Relaxed structures from a DFT study of AlMe2(OiPr) adsorbed on bare monoclinic HfO2(-111)

They can include metastable forms and reference structures, such as a clean host or a free molecule. Learned potentials proposed many of the starting structures, and made any amorphous part.

A slab (AlC5H13Hf36O73), relaxed in r2SCAN+rVV10 with the first 36 atoms held:
128
Lattice="11.8704 0 0 -4.9449 11.0328 0 0 0 33" pbc="T T F"
O 7.925 3.174 5
O 2.319 6.852 5
O -3.286 10.529 5
O 10.59 0.415 5.448
O 4.985 4.093 5.448
O -0.62 7.771 5.448
O 4.385 0.5 5.553
O -1.22 4.177 5.553
O 5.045 7.855 5.553
O 8.164 0.628 5.949
Hf 9.442 2.306 5.904
O 2.559 4.306 5.949
Hf 3.837 5.984 5.904
O -3.046 7.983 5.949
Hf -1.768 9.662 5.904
O 1.771 1.988 6.135
O 8.036 5.665 6.135
O 2.431 9.343 6.135
Hf 3.791 2.556 6.16
Hf -1.815 6.234 6.16
Hf 4.451 9.911 6.16
Hf 6.25 0.095 6.445
Hf 0.579 0.316 6.425
Hf 0.645 3.773 6.445
Hf 6.844 3.994 6.425
Hf 6.91 7.45 6.445
Hf 1.239 7.671 6.425
O 5.826 2.099 6.943
O 0.221 5.776 6.943
O 6.486 9.454 6.943
O -0.571 2.208 7.154
O 5.695 5.886 7.154
O 0.089 9.564 7.154
O 8.513 3.061 7.492
O 2.908 6.738 7.492
O -2.697 10.416 7.492
O 3.733 2.895 8.132
O -1.877 6.554 8.122
O 4.393 10.236 8.134
O 6.639 0.173 8.501
O 1.029 3.844 8.5
O 7.289 7.538 8.492
O 0.231 0.269 8.731
O 6.494 3.938 8.732
O 0.889 7.621 8.727
Hf 5.483 2.027 9.03
Hf -0.102 5.698 9.04
Hf 6.139 9.375 9.033
O 4.221 0.43 9.207
O 4.869 7.786 9.223
Hf -0.295 2.237 9.295
O -1.377 4.102 9.252
Hf 5.985 5.918 9.266
Hf 0.377 9.59 9.274
O 9.627 1.662 9.541
Hf 8.54 3.528 9.495
Hf 2.92 7.189 9.522
O -1.575 9.041 9.548
Hf -2.669 10.887 9.477
O 4.052 5.348 9.573
Hf 8.371 0.068 9.746
Hf -2.841 7.443 9.721
Hf 2.764 3.786 9.752
O 8.036 5.507 10.039
O 1.773 1.841 10.055
O 2.425 9.174 10.065
O 7.223 1.915 10.285
O 1.622 5.593 10.273
O -3.99 9.287 10.271
O 4.519 2.889 10.635
O -1.088 6.634 10.587
O 5.196 10.263 10.649
O -0.312 2.545 11.338
O 6.029 6.422 11.262
O 0.392 10.033 11.296
O 8.859 3.544 11.625
O -2.391 10.931 11.604
O 3.176 7.211 11.676
O 2.423 3.668 11.839
O -3.175 7.371 11.807
O 3.091 11.016 11.836
Hf 1.475 1.724 12.248
Hf 7.619 1.977 12.337
Hf 7.665 5.466 12.33
Hf 2.07 9.097 12.349
Hf -3.599 9.361 12.331
O -0.026 5.075 12.509
Hf 1.991 5.634 12.486
Hf 4.492 3.214 12.599
O 6.517 3.772 12.613
Hf -1.152 6.883 12.554
Hf 5.138 10.572 12.622
O 0.249 0.121 12.735
O 0.849 7.429 12.694
O 5.72 1.452 12.85
Hf 5.08 7.137 12.846
O 6.36 8.83 12.809
Hf -1.255 3.493 12.873
Hf -0.515 10.802 12.888
O 4.026 5.224 13.112
O -1.745 8.972 13.223
O 9.481 1.579 13.256
O 3.283 1.662 13.312
O -2.362 5.384 13.282
O 3.938 9.034 13.325
O 0.505 2.707 13.766
O 6.607 6.289 13.764
O 0.998 9.93 13.788
O 1.66 5.183 14.593
H 2.622 6.997 14.701
H 9.803 3.568 15.194
Al 0.733 3.702 15.212
C 2.221 6.242 15.405
H 0.351 7.316 15.53
C -1.205 4.096 15.639
H -1.521 5.136 15.724
H 4.116 5.246 15.66
C 1.122 6.923 16.195
C 3.369 5.756 16.267
H 2.739 2.633 16.443
C 1.68 2.8 16.664
H -1.211 3.675 16.655
H 1.23 1.812 16.814
H 3.844 6.609 16.757
H 1.529 7.762 16.761
H 0.668 6.22 16.899
H 3.012 5.075 17.039
H 1.628 3.311 17.63

A slab (AlC5H13Hf36O73), relaxed in r2SCAN+rVV10 with the first 36 atoms held:
128
Lattice="11.8704 0 0 -4.9449 11.0328 0 0 0 33" pbc="T T F"
O 7.925 3.174 5
O 2.319 6.852 5
O -3.286 10.529 5
O 10.59 0.415 5.448
O 4.985 4.093 5.448
O -0.62 7.771 5.448
O 4.385 0.5 5.553
O -1.22 4.177 5.553
O 5.045 7.855 5.553
O 8.164 0.628 5.949
Hf 9.442 2.306 5.904
O 2.559 4.306 5.949
Hf 3.837 5.984 5.904
O -3.046 7.983 5.949
Hf -1.768 9.662 5.904
O 1.771 1.988 6.135
O 8.036 5.665 6.135
O 2.431 9.343 6.135
Hf 3.791 2.556 6.16
Hf -1.815 6.234 6.16
Hf 4.451 9.911 6.16
Hf 6.25 0.095 6.445
Hf 0.579 0.316 6.425
Hf 0.645 3.773 6.445
Hf 6.844 3.994 6.425
Hf 6.91 7.45 6.445
Hf 1.239 7.671 6.425
O 5.826 2.099 6.943
O 0.221 5.776 6.943
O 6.486 9.454 6.943
O -0.571 2.208 7.154
O 5.695 5.886 7.154
O 0.089 9.564 7.154
O 8.513 3.061 7.492
O 2.908 6.738 7.492
O -2.697 10.416 7.492
O 3.741 2.897 8.127
O -1.869 6.563 8.129
O 4.397 10.252 8.131
O 6.641 0.183 8.499
O 1.029 3.861 8.501
O 7.297 7.537 8.494
O 0.225 0.269 8.741
O 6.491 3.939 8.735
O 0.885 7.617 8.729
Hf 5.489 2.023 9.031
Hf -0.115 5.702 9.031
Hf 6.143 9.385 9.035
O 4.217 0.428 9.183
O -1.39 4.109 9.216
O 4.872 7.787 9.182
Hf -0.294 2.252 9.314
Hf 5.98 5.921 9.27
Hf 0.377 9.596 9.273
Hf 8.54 3.534 9.502
Hf 2.936 7.219 9.5
Hf -2.669 10.887 9.482
O 9.637 1.674 9.583
O 4.045 5.348 9.582
O -1.565 9.026 9.568
Hf 8.375 0.073 9.748
Hf 2.772 3.765 9.731
Hf -2.838 7.437 9.731
O 1.776 1.837 10.03
O 8.027 5.514 10.038
O 2.42 9.188 10.038
O 7.227 1.925 10.283
O 1.618 5.6 10.277
O -3.986 9.278 10.267
O 4.502 2.862 10.637
O -1.083 6.572 10.636
O 5.169 10.23 10.649
O -0.249 2.696 11.327
O 6.012 6.442 11.269
O 0.399 10.081 11.281
O 3.221 7.241 11.62
O -2.377 10.934 11.602
O 8.846 3.591 11.657
O 2.43 3.678 11.818
O -3.177 7.373 11.809
O 3.059 11.02 11.826
Hf 1.451 1.74 12.245
Hf 7.613 1.996 12.326
Hf 7.664 5.477 12.312
Hf 2.001 5.675 12.33
Hf 2.079 9.136 12.347
Hf -3.603 9.36 12.32
O 6.462 3.805 12.517
O 0.231 0.111 12.581
Hf 4.462 3.228 12.603
Hf -1.136 6.923 12.6
O 0.881 7.463 12.631
Hf 5.131 10.582 12.631
O 0.089 5.138 12.848
O 5.711 1.488 12.88
Hf 5.078 7.159 12.872
O 6.375 8.822 12.856
Hf -0.515 10.831 12.876
Hf -1.261 3.535 12.959
O 9.502 1.55 13.117
O 3.866 5.271 13.219
O -1.733 8.966 13.213
O 3.273 1.673 13.302
O -2.353 5.421 13.291
O 3.93 9.029 13.322
O 0.435 2.535 13.796
O 6.584 6.251 13.765
O 0.994 9.951 13.775
H 7.681 3.365 14.626
O -1.478 3.405 15.097
H 10.168 0.234 15.233
H 6.899 10.686 15.353
Al -0.077 2.252 15.488
C 8.045 3.094 15.626
C 11.133 0.393 15.74
H 8.206 2.015 15.685
H 9.168 4.912 15.732
C 9.324 3.851 15.948
H 7.246 3.375 16.314
H 2.21 2.493 16.59
H 1.374 4.035 16.658
H 10.953 0.108 16.782
C 1.231 2.955 16.766
C 9.72 3.678 17.402
H 9.862 2.62 17.642
H -1.225 4.211 17.618
H 0.983 2.766 17.814
H 8.936 4.067 18.052

A slab (AlC5H13Hf36O73), relaxed in r2SCAN+rVV10 with the first 36 atoms held:
128
Lattice="11.8704 0 0 -4.9449 11.0328 0 0 0 33" pbc="T T F"
O 7.925 3.174 5
O 2.319 6.852 5
O -3.286 10.529 5
O 10.59 0.415 5.448
O 4.985 4.093 5.448
O -0.62 7.771 5.448
O 4.385 0.5 5.553
O -1.22 4.177 5.553
O 5.045 7.855 5.553
O 8.164 0.628 5.949
Hf 9.442 2.306 5.904
O 2.559 4.306 5.949
Hf 3.837 5.984 5.904
O -3.046 7.983 5.949
Hf -1.768 9.662 5.904
O 1.771 1.988 6.135
O 8.036 5.665 6.135
O 2.431 9.343 6.135
Hf 3.791 2.556 6.16
Hf -1.815 6.234 6.16
Hf 4.451 9.911 6.16
Hf 6.25 0.095 6.445
Hf 0.579 0.316 6.425
Hf 0.645 3.773 6.445
Hf 6.844 3.994 6.425
Hf 6.91 7.45 6.445
Hf 1.239 7.671 6.425
O 5.826 2.099 6.943
O 0.221 5.776 6.943
O 6.486 9.454 6.943
O -0.571 2.208 7.154
O 5.695 5.886 7.154
O 0.089 9.564 7.154
O 8.513 3.061 7.492
O 2.908 6.738 7.492
O -2.697 10.416 7.492
O 3.732 2.898 8.133
O -1.876 6.554 8.124
O 4.393 10.233 8.133
O 6.639 0.172 8.501
O 1.029 3.845 8.501
O 7.289 7.537 8.492
O 0.232 0.268 8.731
O 6.493 3.94 8.73
O 0.89 7.62 8.729
Hf 5.48 2.029 9.029
Hf -0.1 5.698 9.042
Hf 6.14 9.373 9.032
O 4.22 0.43 9.201
O 4.87 7.784 9.228
Hf -0.295 2.237 9.293
O -1.378 4.103 9.25
Hf 5.985 5.92 9.27
Hf 0.377 9.589 9.271
O 9.626 1.664 9.538
Hf 8.538 3.531 9.493
Hf 2.92 7.183 9.525
O -1.574 9.039 9.549
Hf -2.668 10.886 9.476
O 4.053 5.348 9.573
Hf 8.372 0.072 9.74
Hf -2.84 7.44 9.723
Hf 2.761 3.789 9.757
O 8.033 5.508 10.043
O 1.775 1.84 10.053
O 2.428 9.17 10.064
O 7.222 1.92 10.281
O 1.622 5.594 10.278
O -3.989 9.283 10.273
O 4.516 2.888 10.636
O -1.09 6.627 10.592
O 5.199 10.267 10.642
O -0.313 2.544 11.333
O 6.025 6.418 11.272
O 0.396 10.044 11.288
O 8.86 3.546 11.625
O -2.387 10.927 11.6
O 3.18 7.202 11.687
O 2.418 3.671 11.843
O -3.173 7.368 11.812
O 3.091 11.023 11.825
Hf 1.481 1.72 12.238
Hf 7.618 1.978 12.332
Hf 7.666 5.466 12.334
Hf 2.077 9.101 12.329
Hf -3.597 9.358 12.331
O -0.019 5.074 12.527
Hf 1.993 5.636 12.514
Hf 4.491 3.212 12.6
O 6.516 3.772 12.609
Hf -1.148 6.883 12.56
Hf 5.143 10.579 12.612
O 0.255 0.119 12.73
O 0.855 7.435 12.672
O 6.363 8.828 12.816
O 5.723 1.452 12.854
Hf -1.257 3.489 12.869
Hf 5.081 7.137 12.86
Hf -0.511 10.802 12.884
O 4.017 5.208 13.121
O 9.482 1.578 13.25
O -1.739 8.971 13.222
O 3.284 1.656 13.308
O -2.359 5.38 13.289
O 3.942 9.052 13.301
O 0.511 2.699 13.752
O 6.608 6.284 13.772
O 1.006 9.928 13.777
O 1.599 5.247 14.652
H 3.293 7.484 14.921
H 9.82 3.405 15.168
Al 0.728 3.692 15.193
H 0.824 7.877 15.176
H 4.047 5.969 15.538
C -1.231 3.985 15.632
H -1.623 4.995 15.744
C 3.275 6.718 15.708
C 1.897 6.093 15.802
H -0.174 6.673 16.029
C 0.811 7.141 15.981
H 2.862 2.937 16.429
H 1.563 1.772 16.627
C 1.785 2.845 16.606
H -1.215 3.533 16.634
H 3.495 7.247 16.638
H 1.898 5.427 16.674
H 0.969 7.676 16.921
H 1.594 3.219 17.616

A slab (AlC5H13Hf36O73), relaxed in r2SCAN+rVV10 with the first 36 atoms held:
128
Lattice="11.8704 0 0 -4.9449 11.0328 0 0 0 33" pbc="T T F"
O 7.925 3.174 5
O 2.319 6.852 5
O -3.286 10.529 5
O 10.59 0.415 5.448
O 4.985 4.093 5.448
O -0.62 7.771 5.448
O 4.385 0.5 5.553
O -1.22 4.177 5.553
O 5.045 7.855 5.553
O 8.164 0.628 5.949
Hf 9.442 2.306 5.904
O 2.559 4.306 5.949
Hf 3.837 5.984 5.904
O -3.046 7.983 5.949
Hf -1.768 9.662 5.904
O 1.771 1.988 6.135
O 8.036 5.665 6.135
O 2.431 9.343 6.135
Hf 3.791 2.556 6.16
Hf -1.815 6.234 6.16
Hf 4.451 9.911 6.16
Hf 6.25 0.095 6.445
Hf 0.579 0.316 6.425
Hf 0.645 3.773 6.445
Hf 6.844 3.994 6.425
Hf 6.91 7.45 6.445
Hf 1.239 7.671 6.425
O 5.826 2.099 6.943
O 0.221 5.776 6.943
O 6.486 9.454 6.943
O -0.571 2.208 7.154
O 5.695 5.886 7.154
O 0.089 9.564 7.154
O 8.513 3.061 7.492
O 2.908 6.738 7.492
O -2.697 10.416 7.492
O 3.741 2.897 8.127
O -1.869 6.563 8.129
O 4.397 10.252 8.131
O 6.641 0.183 8.499
O 1.029 3.861 8.501
O 7.297 7.537 8.494
O 0.224 0.269 8.741
O 6.491 3.939 8.735
O 0.885 7.617 8.729
Hf 5.488 2.022 9.031
Hf -0.115 5.702 9.031
Hf 6.143 9.385 9.035
O 4.217 0.427 9.182
O -1.391 4.108 9.215
O 4.871 7.786 9.181
Hf -0.294 2.252 9.314
Hf 5.98 5.921 9.269
Hf 0.377 9.596 9.273
Hf 8.54 3.534 9.502
Hf 2.935 7.218 9.5
Hf -2.669 10.887 9.482
O 9.637 1.673 9.584
O 4.045 5.347 9.583
O -1.565 9.026 9.569
Hf 8.375 0.072 9.749
Hf 2.771 3.764 9.731
Hf -2.838 7.437 9.731
O 1.775 1.837 10.03
O 8.026 5.513 10.037
O 2.419 9.187 10.038
O 7.226 1.924 10.283
O 1.617 5.599 10.277
O -3.986 9.278 10.267
O 4.5 2.86 10.637
O -1.084 6.571 10.637
O 5.168 10.228 10.65
O -0.248 2.699 11.327
O 6.013 6.444 11.268
O 0.399 10.081 11.281
O 3.221 7.24 11.62
O -2.376 10.934 11.602
O 8.845 3.592 11.657
O 2.429 3.678 11.819
O -3.177 7.372 11.809
O 3.058 11.019 11.826
Hf 1.451 1.74 12.245
Hf 7.612 1.996 12.325
Hf 7.664 5.477 12.311
Hf 2.001 5.674 12.33
Hf 2.079 9.135 12.346
Hf -3.604 9.359 12.319
O 6.46 3.806 12.511
O 0.231 0.11 12.576
Hf 4.461 3.228 12.603
Hf -1.137 6.922 12.6
O 0.88 7.462 12.63
Hf 5.131 10.581 12.633
O 5.711 1.489 12.882
O 0.089 5.137 12.852
Hf 5.078 7.158 12.871
O 6.376 8.821 12.858
Hf -0.515 10.831 12.876
Hf -1.262 3.534 12.958
O 9.503 1.55 13.11
O 3.866 5.271 13.219
O -1.734 8.966 13.213
O 3.272 1.673 13.303
O -2.353 5.42 13.292
O 3.93 9.027 13.321
O 0.43 2.528 13.798
O 6.583 6.249 13.765
O 0.993 9.95 13.775
H 7.668 3.351 14.604
O -1.491 3.39 15.095
H 10.116 0.218 15.21
H 6.844 10.652 15.306
Al -0.103 2.22 15.48
C 8.027 3.068 15.602
C 11.089 0.362 15.707
H 8.187 1.989 15.652
H 9.146 4.887 15.735
C 9.302 3.824 15.941
H 7.223 3.342 16.288
H 2.169 2.41 16.621
H 10.916 0.066 16.747
H 1.354 3.963 16.707
C 1.194 2.882 16.79
C 9.687 3.636 17.396
H 9.829 2.576 17.627
H -1.261 4.168 17.625
H 0.926 2.675 17.83
H 8.896 4.017 18.044

The free adsorbate (AlC5H13O), relaxed in r2SCAN+rVV10:
20
AlC5H13O
Al -0.928 -0.942 -0.238
C -2.546 -1.599 -1.087
H -3.366 -1.678 -0.366
H -2.408 -2.604 -1.496
H -2.883 -0.95 -1.897
C 0.047 -1.946 1.12
H -0.547 -2.761 1.539
H 0.383 -1.318 1.949
H 0.949 -2.398 0.693
C 2.003 0.797 -0.513
C 0.647 1.486 -0.485
C 0.394 2.179 0.844
O -0.394 0.576 -0.768
H 2.811 1.519 -0.382
H 2.151 0.287 -1.467
H 2.072 0.059 0.291
H 0.628 2.244 -1.28
H -0.59 2.65 0.845
H 0.432 1.453 1.661
H 1.146 2.947 1.037
